Relaxed structures: I4/mmm Ba4As2O(001) on I-42d SiO2(110)

1 cell of Ba4As2O(001) on 1 of SiO2(110), with [100] along [1-11]; the film is strained by +0.5% and −4.9% in the plane and +1.5% along its normal. The learned potential PET-MAD placed the film on the substrate, for up to three pairs of terminations. DFT then relaxed up to 6 Å on each side of the interface, with the rest of the substrate held and the rest of the film rigid, and the same atoms of each slab alone.

The interface (6 As, 12 Ba, 25 O and 11 Si atoms), relaxed in r2SCAN+rVV10:
54
Lattice="5.025 0 0 -0.2748 5.0174 0 0 0 57.6" pbc="T T F"
O 0.726 2.079 7.252
Si 1.906 2.477 8.108
O 2.495 3.944 8.387
O 2.734 1.488 9.074
Si 2.254 4.988 9.597
O 0.75 4.742 10.129
O 3.265 4.736 10.825
Si 0.012 0 11.351
O 0.188 1.528 11.839
O 0.05 4.034 12.59
Si -0.137 2.509 13.081
O 3.375 2.238 13.572
O 0.863 2.238 14.317
Si 2.375 2.509 14.808
O 2.563 4.034 15.299
O 2.7 1.525 16.044
Si 2.513 0 16.535
O 0.725 4.747 17.026
O 3.238 4.747 17.772
Si 0 0 18.263
O 0.188 1.525 18.754
O 0.05 4.034 19.499
Si -0.137 2.509 19.99
O 3.381 2.221 20.489
O 0.87 2.249 21.221
Si 2.376 2.537 21.711
O 2.587 4.077 22.154
O 2.681 1.579 22.984
Si 2.579 0.019 23.422
O 0.886 4.665 24.07
O 3.378 4.784 24.613
O 0.128 1.911 25.066
Si 0.116 0.331 25.184
Ba 2.582 2.555 25.973
As 0.187 4.692 27.351
Ba 0.241 2.276 29.693
Ba 2.627 4.811 29.693
O 2.747 2.312 30.079
As 0.105 4.808 32.026
Ba 2.755 2.3 32.709
Ba 0.106 4.809 35.319
As 2.755 2.3 36.002
Ba 0.243 2.3 38.388
O 0.106 4.809 38.389
Ba 2.618 4.808 38.39
As 2.754 2.3 40.776
Ba 0.105 4.809 41.458
Ba 2.755 2.3 44.069
As 0.105 4.809 44.751
Ba 0.242 2.305 47.291
Ba 2.615 4.813 47.288
O 2.757 2.304 47.759
As 0.105 4.809 49.57
Ba 2.751 2.312 50.329

The strained slab of I4/mmm Ba4As2O(001) alone (6 As, 12 Ba and 3 O atoms), relaxed in r2SCAN+rVV10:
21
Lattice="5.025 0 0 -0.2748 5.0174 0 0 0 38.4" pbc="T T F"
Ba 2.723 2.293 7.308
As 0.077 4.797 8.019
O 2.726 2.29 9.858
Ba 0.213 2.289 10.3
Ba 2.587 4.798 10.305
As 0.076 4.795 12.837
Ba 2.727 2.286 13.52
Ba 0.077 4.795 16.13
As 2.726 2.286 16.813
Ba 0.214 2.287 19.199
O 0.078 4.795 19.2
Ba 2.59 4.795 19.201
As 2.726 2.286 21.587
Ba 0.077 4.795 22.269
Ba 2.727 2.287 24.88
As 0.076 4.795 25.562
Ba 0.213 2.292 28.102
Ba 2.587 4.799 28.099
O 2.728 2.29 28.57
As 0.076 4.795 30.381
Ba 2.722 2.298 31.14
